Relaxed crystal structures

Hf4GaN2 (Cmcm), relaxed in PBEsol:
{"group": "Cmcm", "cell": {"a": 3.309, "b": 10.959, "c": 11.338}, "sites": [["Hf", "4a", 0, 0, 0], ["Hf", "4c", 0, 0.4203, 0.25], ["Hf", "8f", 0, 0.262, 0.6064], ["Ga", "4c", 0, 0.1089, 0.25], ["N", "8f", 0, 0.3667, 0.0615]]}

Zr4GaN2 (P63/mmc), relaxed in PBEsol:
{"group": "P6_3/mmc", "cell": {"a": 3.249, "c": 24.315}, "sites": [["Ga", "2c", "1/3", "2/3", 0.25], ["Zr", "4f", "1/3", "2/3", 0.0558], ["Zr", "4f", "1/3", "2/3", 0.6587], ["N", "4e", 0, 0, 0.1075]]}
